Relaxed point defects in NiPtP4 (P21/c)

Each is one defect in a periodic cell, named by the atoms that it adds and removes. Nearby atoms may have rearranged, and its site needn't be the most stable one. Unless it was free, the lattice is the bulk crystal's, which may come from another functional.

One Ni vacancy (Ni7P32Pt8, charge +2, atomic moments summing to 1.2 μB), loosely relaxed in r2SCAN:
47
Lattice="-5.5874 5.5985 -5.6065 -5.5874 -5.5985 -5.6065 -5.5982 5.5985 5.5977" pbc="T T T"
P -9.067 2.194 -9.009
Ni -11.18 2.77 -8.424
P -11.762 0.662 -7.761
P -13.287 3.387 -7.824
P -10.58 3.463 -6.262
P -9.06 0.605 -6.206
Pt -8.39 -2.786 -5.619
Pt -8.364 2.807 -5.613
P -6.227 -3.506 -5.011
P -7.686 -0.593 -5.03
P -11.763 2.125 -4.972
P -13.282 4.981 -5.005
P -7.816 5.016 -4.965
P -6.154 2.142 -4.943
P -5.008 -0.703 -3.467
P -10.6 4.962 -3.471
P -9.058 2.205 -3.42
P -3.475 2.185 -3.402
P -4.973 4.824 -3.292
Pt -8.381 -0.014 -2.832
Ni -11.175 2.837 -2.848
Ni -5.593 2.756 -2.776
Pt -13.979 5.598 -2.817
Pt -8.386 5.606 -2.791
P -11.795 0.769 -2.337
P -6.167 0.631 -2.152
P -13.294 3.407 -2.222
P -7.71 3.387 -2.203
P -11.76 6.295 -2.156
P -8.951 0.577 -0.66
P -10.616 3.451 -0.681
P -5.006 3.467 -0.653
P -3.486 0.612 -0.619
P -9.082 6.186 -0.594
P -10.542 9.097 -0.614
Ni -5.59 -0.003 -0.009
Pt -8.405 2.787 -0.01
Ni -11.183 5.596 -0.013
Ni -5.59 5.596 -0.009
Pt -8.379 8.38 -0.004
P -6.189 2.13 0.638
P -7.708 4.988 0.582
P -5.005 4.929 2.136
P -3.48 2.205 2.201
Ni -5.588 2.822 2.801
Pt -8.387 5.591 2.791
P -7.702 3.397 3.385

One Ni vacancy (Ni7P32Pt8, charge -2), relaxed in r2SCAN:
47
Lattice="-5.5874 5.5985 -5.6065 -5.5874 -5.5985 -5.6065 -5.5982 5.5985 5.5977" pbc="T T T"
Pt -8.395 -0.003 -8.418
P -11.755 0.664 -7.789
P -13.29 3.39 -7.816
P -9.062 0.599 -6.219
P -10.583 3.476 -6.246
Pt -8.403 -2.77 -5.61
Pt -8.361 2.812 -5.615
P -7.701 -0.583 -5.019
P -6.128 2.157 -5.002
P -13.328 5.01 -5.036
P -7.618 5.026 -4.987
P -6.224 -3.441 -4.877
P -11.74 2.139 -4.935
P -4.998 -0.649 -3.465
P -10.604 4.938 -3.476
P -5.036 4.933 -3.51
P -3.481 -3.387 -3.403
P -9.056 2.203 -3.417
P -3.462 2.198 -3.408
Ni -5.587 -2.749 -2.779
Pt -8.384 -0.008 -2.812
Ni -11.181 2.799 -2.81
Ni -5.589 2.794 -2.814
Pt -8.383 5.598 -2.814
Ni -11.182 8.342 -2.844
P -13.307 3.395 -2.215
P -7.713 3.388 -2.206
P -11.769 6.242 -2.158
P -13.287 8.981 -2.218
P -11.731 0.663 -2.119
P -6.164 0.655 -2.148
P -5.029 3.453 -0.69
P -10.544 9.033 -0.746
P -9.15 0.565 -0.637
P -3.441 0.582 -0.588
P -10.641 3.436 -0.62
P -9.066 6.174 -0.607
Ni -5.591 -0.003 -0.009
Pt -8.409 2.781 -0.008
Ni -11.183 5.596 -0.012
Ni -5.59 5.595 -0.009
Pt -8.366 8.362 -0.012
P -6.186 2.117 0.622
P -7.705 4.994 0.595
P -3.479 2.2 2.194
P -5.013 4.929 2.164
Pt -8.371 5.597 2.794

One Ni vacancy (Ni7P32Pt8, charge -4), relaxed in r2SCAN:
47
Lattice="-5.5874 5.5985 -5.6065 -5.5874 -5.5985 -5.6065 -5.5982 5.5985 5.5977" pbc="T T T"
P -11.739 0.632 -7.808
P -13.287 3.383 -7.818
P -10.594 3.461 -6.254
P -9.06 0.582 -6.225
Pt -8.392 -2.783 -5.616
Pt -8.379 2.796 -5.613
P -13.319 5.034 -5.058
P -7.692 -0.592 -5.024
P -6.136 2.155 -4.99
P -7.639 5.021 -4.983
P -6.209 -3.485 -4.93
P -11.747 2.133 -4.942
P -5 -0.668 -3.466
P -5.019 4.876 -3.543
P -10.604 4.953 -3.48
P -3.478 -3.393 -3.411
P -9.056 2.201 -3.416
P -3.47 2.204 -3.402
Ni -5.587 -2.778 -2.797
Pt -8.359 -0.01 -2.815
Ni -11.176 2.806 -2.844
Ni -5.592 2.787 -2.781
Pt -13.983 5.588 -2.82
Pt -8.41 5.602 -2.809
Ni -11.181 8.371 -2.827
P -13.299 3.389 -2.22
P -7.712 3.391 -2.209
P -11.768 6.26 -2.157
P -13.29 8.987 -2.213
P -6.165 0.639 -2.145
P -11.75 0.72 -2.085
P -5.022 3.459 -0.682
P -10.559 9.077 -0.695
P -9.129 0.571 -0.64
P -3.45 0.557 -0.566
P -10.632 3.438 -0.632
P -9.077 6.183 -0.6
Ni -5.591 -0.003 -0.009
Pt -8.389 2.796 -0.012
Ni -11.183 5.595 -0.012
Ni -5.59 5.595 -0.009
Pt -8.377 8.373 -0.007
P -6.173 2.131 0.63
P -7.708 5.01 0.601
P -3.481 2.208 2.196
P -5.029 4.962 2.183
Pt -8.382 5.605 2.793

One Ni vacancy (Ni7P32Pt8, charge +1, atomic moments summing to 1.8 μB), loosely relaxed in r2SCAN:
47
Lattice="-5.5874 5.5985 -5.6065 -5.5874 -5.5985 -5.6065 -5.5982 5.5985 5.5977" pbc="T T T"
Pt -8.39 -0.005 -8.416
Ni -11.177 2.781 -8.428
P -11.763 0.656 -7.773
P -13.287 3.384 -7.823
P -10.594 3.455 -6.267
P -9.061 0.595 -6.212
Pt -8.392 -2.788 -5.62
Pt -8.386 2.797 -5.61
P -6.209 -3.446 -4.992
P -7.69 -0.591 -5.028
P -11.761 2.13 -4.956
P -13.291 4.995 -5.012
P -7.824 4.994 -4.967
P -6.16 2.132 -4.946
P -5 -0.685 -3.467
P -10.604 4.955 -3.472
P -3.473 -3.401 -3.413
P -9.057 2.201 -3.417
P -3.47 2.189 -3.404
P -4.989 4.845 -3.353
Pt -8.366 -0.016 -2.828
Ni -11.177 2.825 -2.834
Ni -5.591 2.767 -2.791
Pt -8.402 5.606 -2.794
P -11.779 0.748 -2.273
P -6.164 0.638 -2.152
P -13.297 3.402 -2.22
P -7.711 3.39 -2.207
P -11.769 6.277 -2.157
P -13.295 8.991 -2.211
P -8.943 0.6 -0.657
P -10.61 3.461 -0.679
P -5.008 3.464 -0.669
P -3.476 0.599 -0.612
P -9.078 6.185 -0.595
P -10.56 9.038 -0.634
Ni -5.59 -0.003 -0.009
Pt -8.384 2.798 -0.014
Ni -11.183 5.596 -0.013
Ni -5.59 5.596 -0.009
Pt -8.378 8.383 -0.003
P -6.175 2.138 0.643
P -7.706 4.999 0.589
P -5.006 4.936 2.15
P -3.481 2.207 2.2
Ni -5.59 2.81 2.803
Pt -8.379 5.595 2.793

One Ni vacancy (Ni7P32Pt8, charge -3, atomic moments summing to 0.7 μB), relaxed in r2SCAN:
47
Lattice="-5.5874 5.5985 -5.6065 -5.5874 -5.5985 -5.6065 -5.5982 5.5985 5.5977" pbc="T T T"
Pt -8.39 -0.007 -8.418
P -11.747 0.648 -7.795
P -13.289 3.388 -7.817
P -9.062 0.59 -6.222
P -10.589 3.468 -6.249
Pt -8.397 -2.776 -5.614
Pt -8.371 2.802 -5.615
P -7.697 -0.587 -5.021
P -6.133 2.156 -4.997
P -13.323 5.022 -5.046
P -7.632 5.022 -4.986
P -6.216 -3.461 -4.9
P -11.743 2.136 -4.938
P -5 -0.658 -3.466
P -10.603 4.945 -3.478
P -5.028 4.906 -3.522
P -3.48 -3.391 -3.407
P -9.056 2.202 -3.416
P -3.465 2.201 -3.406
Ni -5.587 -2.764 -2.787
Pt -8.372 -0.008 -2.813
Ni -11.179 2.802 -2.825
Ni -5.589 2.79 -2.798
Pt -8.397 5.602 -2.811
Ni -11.181 8.356 -2.836
P -13.303 3.392 -2.218
P -7.712 3.391 -2.208
P -11.768 6.25 -2.158
P -13.288 8.983 -2.217
P -6.165 0.647 -2.146
P -11.74 0.687 -2.103
P -5.025 3.456 -0.687
P -10.553 9.053 -0.723
P -9.136 0.57 -0.638
P -3.445 0.571 -0.578
P -10.635 3.436 -0.626
P -9.071 6.179 -0.603
Ni -5.59 -0.003 -0.009
Pt -8.397 2.79 -0.01
Ni -11.183 5.595 -0.013
Ni -5.59 5.595 -0.009
Pt -8.371 8.368 -0.01
P -6.179 2.124 0.625
P -7.706 5.002 0.598
P -3.479 2.206 2.194
P -5.022 4.944 2.171
Pt -8.378 5.599 2.794

One Pt vacancy (Ni8P32Pt7, charge +4), relaxed in r2SCAN:
47
Lattice="-5.5874 5.5985 -5.6065 -5.5874 -5.5985 -5.6065 -5.5982 5.5985 5.5977" pbc="T T T"
P -9.121 2.154 -8.894
Ni -11.195 2.798 -8.399
P -11.754 0.699 -7.721
P -10.601 3.473 -6.26
P -9.122 0.705 -6.222
Pt -8.389 -2.733 -5.658
Ni -5.582 -0.013 -5.584
Pt -8.388 2.826 -5.604
Ni -11.174 5.596 -5.597
P -7.729 -0.558 -5.087
P -6.189 -3.445 -4.969
P -11.76 2.116 -4.971
P -13.238 4.885 -5.008
P -7.723 4.995 -5.018
P -6.189 2.138 -4.947
P -5.464 4.868 -3.587
P -10.607 4.891 -3.51
P -4.999 -0.682 -3.437
P -9.066 2.178 -3.403
P -3.47 2.22 -3.431
Pt -8.386 -0.005 -2.812
Ni -11.165 2.792 -2.831
Ni -5.622 2.812 -2.815
Pt -8.387 5.593 -2.812
Ni -11.15 8.377 -2.809
P -13.24 3.437 -2.337
P -7.707 -2.188 -2.22
P -11.774 0.673 -2.187
P -7.737 3.382 -2.173
P -13.302 8.968 -2.193
P -6.19 0.66 -2.146
P -11.304 6.321 -2.036
P -10.583 3.436 -0.655
P -5.011 3.476 -0.667
P -10.584 9.051 -0.677
P -3.471 0.646 -0.626
P -9.05 6.195 -0.607
P -9.044 0.549 -0.538
Pt -8.384 2.723 0.035
Ni -5.599 5.593 -0.026
Pt -8.386 8.364 -0.018
P -6.174 2.115 0.649
P -7.714 4.943 0.606
P -4.995 4.929 2.128
P -3.448 2.208 2.155
Pt -8.391 5.594 2.789
Ni -5.602 5.603 5.568

One Pt vacancy (Ni8P32Pt7, charge -2), relaxed in r2SCAN:
47
Lattice="-5.5874 5.5985 -5.6065 -5.5874 -5.5985 -5.6065 -5.5982 5.5985 5.5977" pbc="T T T"
P -9.086 2.124 -8.958
Ni -11.183 2.8 -8.409
P -11.717 0.617 -7.812
P -13.299 3.392 -7.806
P -8.977 0.638 -6.416
P -10.609 3.468 -6.256
Ni -11.155 -0.001 -5.657
Pt -8.38 -2.784 -5.629
Pt -8.37 2.808 -5.626
Ni -11.204 5.591 -5.574
P -7.712 -0.564 -5.085
P -6.175 -3.453 -4.956
P -11.751 2.122 -4.974
P -7.706 5.011 -5.007
P -6.163 2.145 -4.942
P -13.376 4.954 -4.821
P -4.942 4.895 -3.566
P -5.002 -0.68 -3.446
P -9.061 2.197 -3.424
P -3.47 2.212 -3.394
P -10.643 4.971 -3.417
Pt -8.387 -0.006 -2.814
Ni -11.177 2.789 -2.821
Ni -5.606 2.779 -2.809
Pt -8.387 5.594 -2.812
P -13.276 3.466 -2.27
P -11.77 0.672 -2.178
P -7.708 3.384 -2.211
P -13.303 8.977 -2.229
P -6.182 0.627 -2.118
P -11.832 6.293 -2.056
P -10.597 3.444 -0.667
P -5.011 3.454 -0.68
P -10.61 9.045 -0.681
P -3.478 0.591 -0.606
P -9.067 6.179 -0.617
P -9.06 0.555 -0.541
Pt -8.392 2.774 0.007
Ni -11.163 5.585 0.013
Pt -8.403 8.382 0.003
P -7.707 5 0.587
P -6.174 2.137 0.662
P -5.005 4.962 2.101
P -3.478 2.206 2.194
Ni -5.581 2.811 2.793
Pt -8.391 5.594 2.789
Ni -5.62 5.604 5.568

One Pt vacancy (Ni8P32Pt7, charge -4), relaxed in r2SCAN:
47
Lattice="-5.5874 5.5985 -5.6065 -5.5874 -5.5985 -5.6065 -5.5982 5.5985 5.5977" pbc="T T T"
P -10.462 -0.619 -9.155
P -9.126 2.079 -9.022
P -11.719 0.634 -7.792
P -13.319 3.385 -7.816
P -9.056 0.633 -6.361
P -10.608 3.454 -6.271
Pt -8.381 -2.797 -5.624
Ni -11.181 0.009 -5.613
Ni -5.575 -0.017 -5.592
Pt -8.379 2.801 -5.611
Ni -11.178 5.581 -5.617
P -7.738 -0.554 -5.065
P -6.177 -3.452 -4.951
P -11.753 2.136 -4.959
P -7.693 5.013 -5.011
P -6.161 2.15 -4.938
P -13.302 4.957 -4.871
P -4.997 -0.68 -3.454
P -9.042 2.204 -3.414
P -3.431 2.254 -3.366
P -10.641 4.955 -3.438
Ni -5.608 -2.786 -2.809
Pt -8.386 -0.005 -2.813
Ni -11.165 2.777 -2.815
Ni -5.585 2.796 -2.809
Pt -8.387 5.594 -2.812
P -13.341 8.935 -2.257
P -11.776 0.672 -2.17
P -7.686 3.391 -2.213
P -13.234 3.512 -2.207
P -6.166 0.632 -2.127
P -11.901 6.205 -2.075
P -10.594 3.443 -0.673
P -5.009 3.456 -0.676
P -10.612 9.039 -0.686
P -9.034 0.545 -0.56
P -3.465 0.591 -0.612
P -9.08 6.177 -0.614
Pt -8.39 2.788 0.001
Pt -8.395 8.388 -0.012
P -7.72 4.999 0.594
P -6.176 2.136 0.659
P -5.019 4.958 2.11
P -3.5 2.198 2.196
Ni -5.601 2.795 2.792
Pt -8.391 5.594 2.79
Ni -5.609 5.607 5.575

One Pt vacancy (Ni8P32Pt7, charge +1, atomic moments summing to 0.7 μB), loosely relaxed in r2SCAN:
47
Lattice="-5.5874 5.5985 -5.6065 -5.5874 -5.5985 -5.6065 -5.5982 5.5985 5.5977" pbc="T T T"
P -9.123 2.152 -8.943
Ni -11.193 2.799 -8.408
P -11.739 0.66 -7.759
P -9.056 0.676 -6.277
P -10.604 3.464 -6.266
Pt -8.383 -2.755 -5.648
Ni -11.168 -0.002 -5.633
Ni -5.57 -0.016 -5.582
Pt -8.381 2.821 -5.605
Ni -11.191 5.593 -5.599
P -7.72 -0.56 -5.078
P -6.187 -3.44 -4.959
P -11.753 2.126 -4.963
P -13.296 4.916 -4.966
P -7.72 5.018 -5.012
P -6.173 2.149 -4.936
P -5.172 4.927 -3.576
P -5.005 -0.665 -3.457
P -10.624 4.933 -3.465
P -9.054 2.2 -3.407
P -3.454 2.242 -3.416
Pt -8.386 -0.004 -2.813
Ni -11.166 2.791 -2.821
Ni -5.598 2.808 -2.81
Pt -8.388 5.594 -2.811
Ni -11.174 8.381 -2.814
P -13.234 3.433 -2.284
P -7.718 -2.209 -2.218
P -11.766 0.655 -2.166
P -7.711 3.389 -2.189
P -13.317 8.948 -2.209
P -6.184 0.648 -2.137
P -11.631 6.255 -2.046
P -10.584 3.433 -0.664
P -5.011 3.465 -0.674
P -10.598 9.038 -0.69
P -3.479 0.614 -0.618
P -9.054 6.17 -0.611
P -9.051 0.553 -0.546
Pt -8.388 2.748 0.025
Pt -8.389 8.368 -0.019
P -7.705 4.978 0.602
P -6.172 2.126 0.658
P -4.999 4.942 2.117
P -3.475 2.2 2.172
Pt -8.392 5.594 2.791
Ni -5.614 5.605 5.565

One Pt vacancy (Ni8P32Pt7, charge +3, atomic moments summing to 0.6 μB), relaxed in r2SCAN:
47
Lattice="-5.5874 5.5985 -5.6065 -5.5874 -5.5985 -5.6065 -5.5982 5.5985 5.5977" pbc="T T T"
P -9.105 2.127 -8.932
Ni -11.192 2.793 -8.405
P -11.744 0.697 -7.715
P -9.089 0.668 -6.28
P -10.604 3.465 -6.268
Pt -8.385 -2.748 -5.654
Ni -5.577 -0.012 -5.586
Pt -8.39 2.808 -5.612
Ni -11.177 5.595 -5.6
P -7.731 -0.559 -5.084
P -6.188 -3.443 -4.967
P -11.757 2.125 -4.963
P -13.272 4.922 -4.95
P -7.735 4.985 -5.019
P -6.182 2.137 -4.945
P -5.466 4.871 -3.584
P -10.616 4.892 -3.515
P -4.999 -0.676 -3.446
P -9.06 2.181 -3.414
P -3.461 2.24 -3.416
Pt -8.386 -0.005 -2.812
Ni -11.168 2.797 -2.825
Ni -5.621 2.813 -2.812
Pt -8.387 5.594 -2.812
Ni -11.151 8.376 -2.812
P -13.255 3.462 -2.298
P -7.712 -2.19 -2.21
P -11.774 0.668 -2.178
P -7.739 3.378 -2.175
P -13.312 8.948 -2.208
P -6.187 0.654 -2.145
P -11.303 6.319 -2.039
P -10.584 3.435 -0.657
P -5.012 3.472 -0.667
P -10.591 9.052 -0.679
P -3.473 0.635 -0.628
P -9.038 6.204 -0.605
P -9.042 0.55 -0.541
Pt -8.388 2.739 0.03
Ni -5.596 5.594 -0.024
Pt -8.384 8.381 -0.012
P -6.173 2.119 0.65
P -7.713 4.955 0.61
P -4.997 4.936 2.127
P -3.446 2.211 2.157
Pt -8.392 5.593 2.79
Ni -5.608 5.602 5.569

One Pt vacancy (Ni8P32Pt7, charge -1, atomic moments summing to 2 μB), relaxed in r2SCAN:
47
Lattice="-5.5874 5.5985 -5.6065 -5.5874 -5.5985 -5.6065 -5.5982 5.5985 5.5977" pbc="T T T"
P -10.551 -0.623 -9.158
P -9.13 2.154 -8.982
P -11.733 0.647 -7.785
P -13.312 3.387 -7.823
P -9.054 0.662 -6.3
P -10.608 3.464 -6.262
Pt -8.386 -2.776 -5.636
Ni -11.172 0.001 -5.628
Ni -5.578 -0.015 -5.594
Pt -8.381 2.816 -5.603
Ni -11.188 5.59 -5.602
P -7.727 -0.561 -5.061
P -6.183 -3.447 -4.958
P -11.752 2.126 -4.968
P -7.699 5.019 -5.008
P -6.168 2.148 -4.941
P -13.304 4.929 -4.932
P -5.009 -0.667 -3.459
P -9.049 2.202 -3.406
P -3.444 2.231 -3.402
P -10.628 4.943 -3.446
Ni -5.612 -2.789 -2.805
Pt -8.386 -0.005 -2.812
Ni -11.161 2.781 -2.818
Ni -5.581 2.807 -2.813
Pt -8.387 5.594 -2.812
Ni -11.192 8.381 -2.811
P -11.764 0.658 -2.165
P -13.23 3.436 -2.248
P -7.694 3.396 -2.202
P -13.328 8.958 -2.222
P -6.177 0.648 -2.134
P -11.812 6.212 -2.072
P -10.59 3.439 -0.666
P -5.01 3.463 -0.672
P -10.604 9.041 -0.683
P -9.045 0.553 -0.563
P -3.474 0.597 -0.613
P -9.073 6.17 -0.617
Pt -8.387 2.768 0.013
Pt -8.393 8.373 -0.02
P -7.711 4.993 0.595
P -6.175 2.127 0.654
P -5.008 4.942 2.116
P -3.492 2.194 2.184
Pt -8.392 5.594 2.79
Ni -5.607 5.606 5.577

One Pt vacancy (Ni8P32Pt7, charge -3, atomic moments summing to 0.7 μB), loosely relaxed in r2SCAN:
47
Lattice="-5.5874 5.5985 -5.6065 -5.5874 -5.5985 -5.6065 -5.5982 5.5985 5.5977" pbc="T T T"
P -9.097 2.104 -8.988
P -11.715 0.622 -7.804
P -13.307 3.389 -7.811
P -9.006 0.634 -6.389
P -10.609 3.461 -6.264
Pt -8.378 -2.794 -5.628
Ni -11.167 0 -5.637
Pt -8.375 2.804 -5.618
Ni -11.192 5.59 -5.593
P -7.721 -0.562 -5.072
P -6.174 -3.453 -4.953
P -11.751 2.129 -4.967
P -7.701 5.011 -5.009
P -6.162 2.147 -4.941
P -13.35 4.957 -4.845
P -4.918 4.922 -3.56
P -5 -0.68 -3.45
P -9.053 2.2 -3.419
P -3.452 2.23 -3.382
P -10.646 4.967 -3.426
Ni -5.599 -2.793 -2.807
Pt -8.387 -0.005 -2.813
Ni -11.174 2.784 -2.817
Ni -5.597 2.787 -2.811
Pt -8.386 5.594 -2.812
P -11.773 0.672 -2.174
P -7.7 3.387 -2.211
P -13.264 3.486 -2.241
P -13.321 8.959 -2.241
P -6.174 0.63 -2.123
P -11.855 6.266 -2.062
P -10.599 3.445 -0.671
P -5.008 3.454 -0.676
P -10.61 9.043 -0.683
P -9.051 0.553 -0.553
P -3.474 0.59 -0.609
P -9.071 6.179 -0.616
Pt -8.395 2.785 0.005
Ni -11.166 5.584 0.01
Pt -8.398 8.386 -0.005
P -7.711 5.001 0.59
P -6.177 2.137 0.659
P -5.012 4.959 2.106
P -3.486 2.202 2.194
Ni -5.589 2.803 2.794
Pt -8.392 5.594 2.79
Ni -5.617 5.605 5.571

One P vacancy (Ni8P31Pt8, charge +1), loosely relaxed in r2SCAN:
47
Lattice="-5.5874 5.5985 -5.6065 -5.5874 -5.5985 -5.6065 -5.5982 5.5985 5.5977" pbc="T T T"
Pt -8.396 -0.013 -8.412
P -11.781 0.668 -7.805
P -7.757 3.376 -7.783
P -9.063 0.579 -6.212
Ni -11.163 0.03 -5.621
Ni -5.596 0.005 -5.601
Pt -8.362 2.748 -5.566
Pt -13.93 2.819 -5.622
P -6.177 -3.521 -5.022
P -7.709 -0.611 -5.006
P -6.149 2.132 -4.962
P -11.573 2.289 -4.992
P -13.301 5.029 -4.998
P -7.704 4.979 -5.001
P -10.595 4.933 -3.47
P -5.001 4.904 -3.465
P -3.496 -3.403 -3.426
P -5.019 -0.716 -3.401
P -9.066 2.18 -3.386
P -3.457 2.182 -3.421
P -9.067 7.791 -3.391
Ni -5.625 -2.863 -2.933
Pt -8.391 -0.013 -2.801
Pt -2.803 -0.015 -2.797
Ni -11.173 2.811 -2.799
Ni -5.591 2.791 -2.815
Pt -8.388 5.595 -2.807
Ni -11.198 8.391 -2.803
P -7.673 -2.205 -2.215
P -11.786 0.693 -2.194
P -13.288 3.378 -2.217
P -7.714 3.399 -2.208
P -11.779 6.257 -2.16
P -6.192 0.647 -2.128
P -10.593 3.478 -0.669
P -4.992 3.466 -0.657
P -10.596 9.067 -0.664
P -3.5 0.541 -0.591
P -9.073 0.599 -0.607
P -9.064 6.214 -0.6
Ni -5.641 0.071 0.03
Pt -8.394 2.818 -0.017
Pt -2.793 2.772 0.007
Ni -11.184 11.176 -0.013
P -6.207 2.187 0.635
P -7.71 5.029 0.6
P -5.009 4.94 2.141

One interstitial Ni atom (Ni9P32Pt8, charge +2), relaxed in r2SCAN:
49
Lattice="-5.5874 5.5985 -5.6065 -5.5874 -5.5985 -5.6065 -5.5982 5.5985 5.5977" pbc="T T T"
Ni -10.089 1.135 -9.911
P -8.924 2.33 -8.78
Ni -11.122 2.83 -8.322
P -11.754 0.656 -7.714
P -9.046 0.594 -6.176
P -10.55 3.473 -6.212
Ni -11.155 -0.019 -5.603
Pt -13.955 2.781 -5.617
Pt -8.354 2.796 -5.57
P -6.189 -3.493 -5.151
P -7.669 -0.62 -5.019
P -11.759 2.119 -4.964
P -6.154 2.096 -4.974
P -13.251 4.966 -5.012
P -7.685 4.989 -5.035
P -10.547 4.934 -3.48
P -4.979 -0.691 -3.449
P -9.052 2.178 -3.4
P -3.471 2.178 -3.418
P -9.041 7.776 -3.404
P -4.977 4.867 -3.305
Pt -8.358 -0.02 -2.823
Ni -11.156 2.802 -2.847
Ni -5.578 2.754 -2.802
Pt -13.922 5.585 -2.774
Pt -8.346 5.593 -2.808
Ni -11.132 8.38 -2.812
P -11.762 0.684 -2.265
P -7.669 -2.208 -2.217
P -6.165 0.639 -2.155
P -13.276 3.379 -2.229
P -7.679 3.381 -2.204
P -11.728 6.266 -2.168
P -13.14 9.098 -2.108
P -10.568 3.484 -0.737
P -10.561 9.015 -0.684
P -9.027 0.546 -0.622
P -3.485 0.586 -0.607
P -4.995 3.449 -0.622
P -9.054 6.185 -0.609
Ni -5.574 0.001 -0.004
Pt -8.377 2.781 -0.011
Pt -2.796 2.781 -0.011
Ni -11.162 5.578 -0.027
P -7.694 4.983 0.586
P -6.177 2.109 0.664
P -4.962 4.91 2.113
Pt -8.373 5.613 2.782
Ni -5.67 5.503 5.371

One interstitial Ni atom (Ni9P32Pt8, charge +4), relaxed in r2SCAN:
49
Lattice="-5.5874 5.5985 -5.6065 -5.5874 -5.5985 -5.6065 -5.5982 5.5985 5.5977" pbc="T T T"
Ni -9.962 1.206 -9.851
Ni -11.233 2.82 -8.384
P -11.763 0.622 -7.722
P -9.07 0.59 -6.215
P -10.6 3.462 -6.217
Pt -8.394 2.781 -5.592
Ni -11.174 5.578 -5.613
P -6.21 -3.434 -5.028
P -7.711 -0.605 -5.024
P -11.784 2.104 -4.962
P -6.189 2.088 -4.973
P -13.241 4.958 -5.004
P -7.712 4.97 -5.021
P -5.05 -0.663 -3.527
P -10.549 4.906 -3.48
P -3.535 -2.687 -3.386
P -9.079 2.164 -3.413
P -3.499 2.188 -3.407
P -4.996 4.87 -3.364
P -9.079 7.752 -3.412
Pt -8.389 -0.032 -2.821
Ni -5.595 2.734 -2.806
Ni -11.176 2.776 -2.836
Pt -13.914 5.493 -2.784
Pt -8.362 5.58 -2.813
Ni -11.165 8.357 -2.83
P -7.739 -2.209 -2.225
P -11.766 0.642 -2.195
P -13.275 3.336 -2.221
P -7.689 3.364 -2.233
P -11.744 6.217 -2.166
P -6.192 0.627 -2.14
P -13.159 9.015 -2.104
P -10.607 3.489 -0.735
P -10.592 9.008 -0.674
P -9.026 0.56 -0.597
P -3.496 0.579 -0.608
P -5.009 3.448 -0.642
P -9.087 6.183 -0.624
Pt -8.393 2.823 -0.03
Pt -2.816 2.783 -0.013
Ni -11.191 5.578 -0.042
Ni -5.58 5.576 -0.011
Pt -8.396 8.373 -0.012
P -6.195 2.098 0.629
P -7.68 5.018 0.553
P -4.997 4.896 2.111
Pt -8.379 5.611 2.787
Ni -5.652 5.508 5.496

One interstitial Ni atom (Ni9P32Pt8, charge -2), relaxed in r2SCAN:
49
Lattice="-5.5874 5.5985 -5.6065 -5.5874 -5.5985 -5.6065 -5.5982 5.5985 5.5977" pbc="T T T"
Ni -11.171 0.009 -11.199
P -11.762 0.691 -7.782
P -10.58 3.433 -6.298
P -9.03 0.616 -6.226
Ni -11.127 0.161 -5.695
Ni -11.15 5.536 -5.664
Pt -8.354 -2.776 -5.63
Pt -13.977 2.814 -5.618
Pt -8.367 2.806 -5.608
P -7.681 -0.575 -5.02
P -11.758 2.161 -4.954
P -13.295 4.986 -5.023
P -7.701 5.02 -5.011
P -6.158 -3.434 -4.948
P -6.159 2.16 -4.938
P -5.018 -0.633 -3.464
P -10.583 4.914 -3.474
P -5.013 4.959 -3.461
P -3.492 -3.383 -3.392
P -9.061 2.213 -3.416
P -3.468 2.226 -3.414
Ni -5.589 -2.787 -2.818
Pt -8.375 0.005 -2.819
Pt -2.812 0.032 -2.792
Ni -11.172 2.812 -2.806
Ni -5.582 2.809 -2.831
Pt -13.977 5.602 -2.818
Pt -8.377 5.6 -2.815
Ni -11.154 8.411 -2.647
P -7.695 -2.207 -2.213
P -13.274 3.405 -2.224
P -7.711 3.388 -2.193
P -11.765 6.286 -2.192
P -13.297 9.005 -2.192
P -11.776 0.678 -2.147
P -6.171 0.682 -2.139
P -4.892 3.56 -0.819
P -10.613 3.49 -0.679
P -9.075 0.581 -0.616
P -3.477 0.608 -0.596
P -9.082 6.213 -0.636
P -10.587 9.099 -0.631
Pt -8.446 2.783 -0.014
Ni -11.178 5.62 -0.014
P -7.757 5.058 0.626
Ni -6.138 3.683 0.819
P -6.392 1.675 0.959
P -3.468 2.216 2.195
P -5.008 4.963 2.151

One interstitial Ni atom (Ni9P32Pt8, charge +3, atomic moments summing to 0.7 μB), relaxed in r2SCAN:
49
Lattice="-5.5874 5.5985 -5.6065 -5.5874 -5.5985 -5.6065 -5.5982 5.5985 5.5977" pbc="T T T"
Ni -9.961 1.208 -9.847
P -13.325 3.382 -7.824
P -11.762 0.615 -7.734
P -9.066 0.586 -6.227
P -10.604 3.457 -6.227
Pt -8.392 2.777 -5.595
Ni -11.174 5.578 -5.611
P -6.205 -3.426 -5.016
P -7.717 -0.603 -5.018
P -11.775 2.105 -4.961
P -6.186 2.095 -4.966
P -13.249 4.95 -5.003
P -7.713 4.975 -5.014
P -5.044 -0.655 -3.526
P -10.562 4.909 -3.488
P -3.528 -2.691 -3.395
P -9.075 2.167 -3.417
P -3.487 2.189 -3.416
P -5.009 4.864 -3.39
P -9.075 7.758 -3.414
Ni -5.643 -2.768 -2.777
Pt -8.385 -0.028 -2.817
Ni -5.595 2.731 -2.806
Ni -11.177 2.773 -2.836
Pt -13.919 5.488 -2.79
Pt -8.372 5.575 -2.818
Ni -11.166 8.361 -2.828
P -11.748 0.636 -2.179
P -13.277 3.327 -2.217
P -7.7 3.36 -2.228
P -11.752 6.208 -2.162
P -6.183 0.625 -2.129
P -13.167 9.023 -2.103
P -5.016 3.438 -0.651
P -10.616 3.482 -0.738
P -10.593 9.005 -0.679
P -9.029 0.556 -0.594
P -3.487 0.578 -0.607
P -9.082 6.179 -0.633
Ni -11.238 11.101 -0.101
Pt -8.393 2.838 -0.026
Pt -2.821 2.788 -0.009
Ni -11.194 5.578 -0.041
Ni -5.578 5.577 -0.016
Pt -8.393 8.368 -0.015
P -6.193 2.111 0.642
P -7.682 5.034 0.558
P -4.997 4.905 2.109
Pt -8.373 5.617 2.792
